Relaxed structures from a DFT study of MeOH adsorbed on β-Si3N4(0001) with 6.0 NH2 and 6.0 NH per nm²

They can include metastable forms and reference structures, such as a clean host or a free molecule. Learned potentials proposed many of the starting structures, and made any amorphous part.

A slab (CH49N69OSi45), relaxed in r2SCAN+rVV10 with the first 60 atoms held:
165
Lattice="13.1581 0 0 -6.5791 11.3953 0 0 0 26" pbc="T T F"
H 10.907 0.976 5
H 6.859 1.361 5
H 1.971 1.461 5
H 4.328 4.775 5
H 0.28 5.159 5
H 8.55 5.26 5
H -2.251 8.573 5
H 6.859 8.957 5
H 1.971 9.058 5
H 4.546 1.866 5.36
H -0.657 2.727 5.36
H 9.268 3.005 5.359
H -2.033 5.664 5.36
H 5.922 6.525 5.36
H 2.689 6.803 5.359
H 4.546 9.463 5.36
H -0.657 10.323 5.36
H -3.89 10.602 5.359
N 8.772 0 6.197
Si 10.487 0.212 6.197
Si 7.731 1.379 6.197
Si 1.52 2.207 6.197
N -0.203 2.392 6.197
N 4.609 2.426 6.197
N 8.752 2.779 6.197
N 2.193 3.798 6.197
Si 3.908 4.011 6.197
Si 1.152 5.177 6.197
Si 8.099 6.006 6.197
N -1.97 6.225 6.197
N 6.376 6.191 6.197
N 2.173 6.577 6.197
N -4.386 7.597 6.197
Si -2.672 7.809 6.197
Si 7.731 8.975 6.197
Si 1.52 9.804 6.197
N -0.203 9.989 6.197
N 4.609 10.023 6.197
N -4.406 10.375 6.197
N 4.386 0 7.649
N 10.985 1.02 7.649
N 1.97 1.372 7.649
N 6.782 1.406 7.649
Si 5.059 1.591 7.649
Si -1.152 2.42 7.649
Si 9.251 3.586 7.649
N -2.193 3.799 7.649
N 4.406 4.818 7.649
N 0.203 5.205 7.649
N 8.549 5.171 7.649
Si -1.52 5.389 7.649
Si 5.427 6.218 7.649
Si 2.672 7.384 7.649
N 4.386 7.597 7.649
N -2.173 8.617 7.649
N 1.97 8.969 7.649
N 6.782 9.003 7.649
Si 5.059 9.188 7.649
Si -1.152 10.017 7.649
Si -3.908 11.183 7.649
Si 10.495 0.2 9.103
Si 7.741 1.387 9.1
Si 1.507 2.21 9.097
N -0.22 2.388 9.098
N 4.615 2.414 9.099
N 8.76 2.792 9.096
N 2.191 3.799 9.117
Si 3.91 4.003 9.102
Si 1.159 5.189 9.101
Si 8.084 6.006 9.102
N -1.964 6.21 9.096
N 6.36 6.19 9.096
N 2.18 6.592 9.095
N -4.387 7.597 9.13
Si -2.666 7.795 9.101
Si 7.737 8.986 9.102
Si 1.507 9.804 9.102
N -0.218 9.988 9.095
N 4.618 10.01 9.096
N -4.398 10.388 9.094
N 2.196 11.394 9.13
N 1.962 1.379 10.547
N 10.988 1.002 10.56
N 6.799 1.404 10.556
Si 5.079 1.584 10.551
Si -1.16 2.405 10.563
Si 9.25 3.604 10.556
N 4.399 4.81 10.552
N 0.216 5.217 10.553
N 8.534 5.176 10.557
Si -1.5 5.386 10.559
Si 5.414 6.205 10.558
Si 2.666 7.398 10.559
N -2.171 8.599 10.555
N 1.952 8.973 10.557
N 6.794 9.016 10.556
Si 5.074 9.183 10.558
Si -1.164 10.001 10.554
Si -3.912 11.198 10.555
N -2.189 3.797 10.655
N 4.386 7.597 10.652
N -2.191 11.393 10.653
N 4.592 2.476 11.924
N 8.749 2.729 11.938
N 6.418 6.204 11.942
N -2.009 6.255 11.939
N 2.165 6.53 11.942
N -0.158 10.01 11.938
N 4.561 10.05 11.941
N -4.407 10.32 11.936
Si 10.474 0.226 12.023
Si 7.731 1.363 12.013
Si 1.542 2.222 12.002
N -0.155 2.401 11.951
Si 3.9 4.037 12.025
Si 1.142 5.161 12.022
Si 8.115 6.004 12.022
Si -2.684 7.822 12.018
Si 7.721 8.958 12.02
Si 1.537 9.799 12.022
N 2.2 3.8 12.129
N 8.77 7.596 12.183
N 2.188 11.39 12.186
H 9.506 2.68 12.62
H -0.475 3.103 12.621
H -2.403 5.622 12.634
H 2.914 6.487 12.632
H 6.07 6.864 12.635
H 4.146 9.415 12.621
H -3.66 10.274 12.627
H -0.532 10.642 12.642
H 4.679 1.93 12.77
N 10.899 1.134 13.43
N 0.166 5.05 13.433
N 8.683 5.18 13.431
N -2.244 8.725 13.431
N 6.723 8.891 13.428
N 2.095 8.974 13.432
N 6.747 1.346 13.456
N 1.917 1.415 13.508
N 4.301 4.89 13.459
H 1.425 0.53 13.58
H 2.898 1.19 13.627
H 11.868 1.378 13.57
H 8.388 4.226 13.571
H -0.485 5.795 13.629
H 1.792 8.023 13.58
H -1.256 8.872 13.582
H 6.046 9.628 13.563
H 6.368 2.241 13.737
H 5.262 5.115 13.663
H 7.241 0.94 14.241
H 10.461 0.828 14.287
H 3.767 4.619 14.278
H 0.672 4.74 14.258
H 8.629 5.716 14.285
H -2.689 8.388 14.275
H 7.211 8.671 14.284
H 2.072 9.512 14.286
H 1.927 2.804 14.718
O 2.056 3.553 15.35
C 1.759 3.07 16.646
H 0.724 2.714 16.722
H 2.427 2.252 16.942
H 1.891 3.892 17.35

A slab (CH49N69OSi45), relaxed in r2SCAN+rVV10 with the first 60 atoms held:
165
Lattice="13.1581 0 0 -6.5791 11.3953 0 0 0 26" pbc="T T F"
H 10.907 0.976 5
H 6.859 1.361 5
H 1.971 1.461 5
H 4.328 4.775 5
H 0.28 5.159 5
H 8.55 5.26 5
H -2.251 8.573 5
H 6.859 8.957 5
H 1.971 9.058 5
H 4.546 1.866 5.36
H -0.657 2.727 5.36
H 9.268 3.005 5.359
H -2.033 5.664 5.36
H 5.922 6.525 5.36
H 2.689 6.803 5.359
H 4.546 9.463 5.36
H -0.657 10.323 5.36
H -3.89 10.602 5.359
N 8.772 0 6.197
Si 10.487 0.212 6.197
Si 7.731 1.379 6.197
Si 1.52 2.207 6.197
N -0.203 2.392 6.197
N 4.609 2.426 6.197
N 8.752 2.779 6.197
N 2.193 3.798 6.197
Si 3.908 4.011 6.197
Si 1.152 5.177 6.197
Si 8.099 6.006 6.197
N -1.97 6.225 6.197
N 6.376 6.191 6.197
N 2.173 6.577 6.197
N -4.386 7.597 6.197
Si -2.672 7.809 6.197
Si 7.731 8.975 6.197
Si 1.52 9.804 6.197
N -0.203 9.989 6.197
N 4.609 10.023 6.197
N -4.406 10.375 6.197
N 4.386 0 7.649
N 10.985 1.02 7.649
N 1.97 1.372 7.649
N 6.782 1.406 7.649
Si 5.059 1.591 7.649
Si -1.152 2.42 7.649
Si 9.251 3.586 7.649
N -2.193 3.799 7.649
N 4.406 4.818 7.649
N 0.203 5.205 7.649
N 8.549 5.171 7.649
Si -1.52 5.389 7.649
Si 5.427 6.218 7.649
Si 2.672 7.384 7.649
N 4.386 7.597 7.649
N -2.173 8.617 7.649
N 1.97 8.969 7.649
N 6.782 9.003 7.649
Si 5.059 9.188 7.649
Si -1.152 10.017 7.649
Si -3.908 11.183 7.649
Si 10.492 0.199 9.102
Si 7.738 1.39 9.101
Si 1.507 2.21 9.102
N -0.218 2.389 9.094
N 4.619 2.416 9.094
N 8.759 2.791 9.094
N 2.193 3.801 9.128
Si 3.914 4.001 9.102
Si 1.159 5.189 9.101
Si 8.084 6.006 9.103
N -1.962 6.211 9.094
N 6.36 6.191 9.096
N 2.179 6.592 9.095
N -4.384 7.596 9.132
Si -2.664 7.798 9.103
Si 7.737 8.985 9.104
Si 1.505 9.804 9.102
N -0.22 9.99 9.096
N 4.617 10.009 9.095
N -4.397 10.387 9.096
N 2.192 11.394 9.131
N 4.387 0.006 10.648
N 10.988 0.998 10.557
N 1.958 1.382 10.555
N 6.797 1.421 10.557
Si 5.077 1.593 10.555
Si -1.163 2.401 10.556
Si 9.245 3.6 10.556
N 10.965 3.79 10.643
N 4.412 4.803 10.556
N 0.214 5.216 10.555
N 8.527 5.172 10.558
Si -1.506 5.375 10.551
Si 5.415 6.21 10.558
Si 2.664 7.4 10.558
N 4.382 7.597 10.648
N -2.162 8.6 10.563
N 1.943 8.972 10.56
N 6.795 9.008 10.557
Si 5.076 9.182 10.556
Si -1.164 10.012 10.556
Si -3.911 11.203 10.553
N -0.158 2.408 11.937
N 4.568 2.457 11.938
N 8.755 2.727 11.942
N -2.035 6.229 11.93
N 6.418 6.224 11.941
N 2.17 6.521 11.939
N -0.165 10.033 11.947
N 4.557 10.045 11.937
N -4.414 10.325 11.922
Si 10.477 0.224 12.021
Si 7.726 1.366 12.019
Si 1.536 2.203 12.024
Si 3.896 4.028 12.018
Si 1.143 5.155 12.017
Si 8.112 6.008 12.02
Si -2.688 7.806 12.008
Si 7.72 8.963 12.027
Si 1.535 9.808 12.022
N 8.77 0.001 12.184
N 2.193 3.796 12.177
N -4.386 7.597 12.176
H 4.143 1.823 12.614
H 9.515 2.678 12.621
H -0.502 3.075 12.627
H -2.47 5.593 12.599
H 2.928 6.474 12.619
H 6.086 6.901 12.628
H 4.15 9.412 12.624
H -0.476 10.752 12.602
H -3.807 10.47 12.72
N 10.916 1.124 13.429
N 6.718 1.294 13.425
N 2.107 1.408 13.441
N 4.331 4.931 13.425
N 0.137 5.08 13.42
N 8.675 5.184 13.433
H -1.179 8.92 13.377
N 6.737 8.906 13.444
N 2.088 8.971 13.427
H -0.547 5.812 13.542
N -2.138 8.593 13.478
H 6.063 9.657 13.525
H 11.899 1.312 13.57
H 6.058 2.049 13.554
H 8.366 4.231 13.563
H 5.306 5.148 13.567
H 1.788 8.016 13.555
H 1.817 0.481 13.718
H 2.192 2.01 14.248
H -2.16 7.909 14.231
H 10.482 0.797 14.281
H 7.216 1.089 14.28
H 3.888 4.628 14.281
H 0.62 4.868 14.282
H 8.573 5.722 14.283
H 7.299 8.864 14.287
H 2.034 9.499 14.287
H -3.193 9.646 14.442
O -3.774 10.203 15.021
H 4.3 0.265 15.09
C -2.912 11.055 15.752
H 3.05 0.333 16.35
H -2.264 10.492 16.436

A slab (CH49N69OSi45), relaxed in r2SCAN+rVV10 with the first 60 atoms held:
165
Lattice="13.1581 0 0 -6.5791 11.3953 0 0 0 26" pbc="T T F"
H 10.907 0.976 5
H 6.859 1.361 5
H 1.971 1.461 5
H 4.328 4.775 5
H 0.28 5.159 5
H 8.55 5.26 5
H -2.251 8.573 5
H 6.859 8.957 5
H 1.971 9.058 5
H 4.546 1.866 5.36
H -0.657 2.727 5.36
H 9.268 3.005 5.359
H -2.033 5.664 5.36
H 5.922 6.525 5.36
H 2.689 6.803 5.359
H 4.546 9.463 5.36
H -0.657 10.323 5.36
H -3.89 10.602 5.359
N 8.772 0 6.197
Si 10.487 0.212 6.197
Si 7.731 1.379 6.197
Si 1.52 2.207 6.197
N -0.203 2.392 6.197
N 4.609 2.426 6.197
N 8.752 2.779 6.197
N 2.193 3.798 6.197
Si 3.908 4.011 6.197
Si 1.152 5.177 6.197
Si 8.099 6.006 6.197
N -1.97 6.225 6.197
N 6.376 6.191 6.197
N 2.173 6.577 6.197
N -4.386 7.597 6.197
Si -2.672 7.809 6.197
Si 7.731 8.975 6.197
Si 1.52 9.804 6.197
N -0.203 9.989 6.197
N 4.609 10.023 6.197
N -4.406 10.375 6.197
N 4.386 0 7.649
N 10.985 1.02 7.649
N 1.97 1.372 7.649
N 6.782 1.406 7.649
Si 5.059 1.591 7.649
Si -1.152 2.42 7.649
Si 9.251 3.586 7.649
N -2.193 3.799 7.649
N 4.406 4.818 7.649
N 0.203 5.205 7.649
N 8.549 5.171 7.649
Si -1.52 5.389 7.649
Si 5.427 6.218 7.649
Si 2.672 7.384 7.649
N 4.386 7.597 7.649
N -2.173 8.617 7.649
N 1.97 8.969 7.649
N 6.782 9.003 7.649
Si 5.059 9.188 7.649
Si -1.152 10.017 7.649
Si -3.908 11.183 7.649
N 8.77 0 9.122
Si 10.489 0.204 9.101
Si 7.737 1.391 9.102
Si 1.505 2.208 9.103
N -0.22 2.391 9.096
N 4.617 2.412 9.096
N 8.759 2.793 9.094
N 2.192 3.798 9.13
Si 3.913 3.997 9.101
Si 1.159 5.189 9.102
Si 8.086 6.005 9.102
N -1.961 6.211 9.096
N 6.36 6.19 9.095
N 2.181 6.591 9.096
N -4.384 7.595 9.129
Si -2.664 7.796 9.102
Si 7.741 8.984 9.1
Si 1.506 9.806 9.099
N -0.22 9.985 9.096
N 4.616 10.012 9.097
N -4.399 10.389 9.096
Si 5.08 9.181 10.549
N 10.978 1.009 10.554
N 1.953 1.377 10.557
N 6.797 1.417 10.555
Si 5.08 1.588 10.559
Si -1.165 2.406 10.558
Si 9.244 3.599 10.558
N 4.407 4.802 10.555
N 0.215 5.218 10.557
N 8.531 5.175 10.556
Si -1.505 5.384 10.557
Si 5.415 6.204 10.555
Si 2.667 7.401 10.557
N -2.172 8.599 10.558
N 1.958 8.976 10.552
N 6.799 9.002 10.554
Si -1.163 10.003 10.558
Si -3.91 11.201 10.555
N 4.388 0 10.652
N -2.194 3.798 10.652
N 4.388 7.596 10.654
N -0.16 2.407 11.942
N 4.568 2.458 11.936
N 8.743 2.729 11.939
N 6.421 6.212 11.938
N -2.018 6.251 11.939
N 2.175 6.522 11.939
N -0.159 10.001 11.943
N 4.595 10.074 11.924
N -4.408 10.325 11.937
Si 10.476 0.236 12.024
Si 7.717 1.363 12.029
Si 1.537 2.206 12.022
Si 3.895 4.024 12.018
Si 1.142 5.159 12.02
Si 8.116 6.001 12.021
Si -2.684 7.822 12.022
Si 7.73 8.959 12.014
Si 1.536 9.818 12.011
N 8.778 0 12.153
N 2.19 3.798 12.182
N 8.767 7.592 12.185
H 4.18 1.826 12.634
H 9.487 2.702 12.634
H -0.504 3.076 12.63
H -2.432 5.616 12.621
H 2.931 6.464 12.62
H 6.052 6.85 12.639
H -3.652 10.279 12.621
H -0.49 10.69 12.621
H 4.606 9.495 12.751
N 6.739 1.267 13.431
N 2.105 1.381 13.43
N 4.332 4.929 13.429
N 0.142 5.092 13.428
N 8.673 5.175 13.431
N -2.252 8.726 13.429
N 10.896 1.098 13.451
H 1.541 8.039 13.499
N 6.743 8.934 13.451
N 1.875 8.998 13.513
H 1.805 0.428 13.573
H 11.857 1.329 13.644
H 6.088 2.007 13.639
H 8.356 4.228 13.584
H 5.319 5.084 13.581
H -0.532 5.831 13.563
H -1.276 8.942 13.572
H 6.327 9.818 13.714
H 2.85 8.959 13.786
H 7.242 8.555 14.245
H 7.168 0.857 14.257
H 10.364 0.881 14.281
H 2.056 1.919 14.284
H 3.887 4.598 14.275
H 0.632 4.875 14.284
H 8.649 5.716 14.284
H -2.69 8.416 14.286
H 1.353 10.137 14.841
H -0.947 10.689 15.313
O 1.128 10.778 15.558
C -0.158 10.435 16.035
H -0.233 9.366 16.271
H -0.341 10.997 16.953
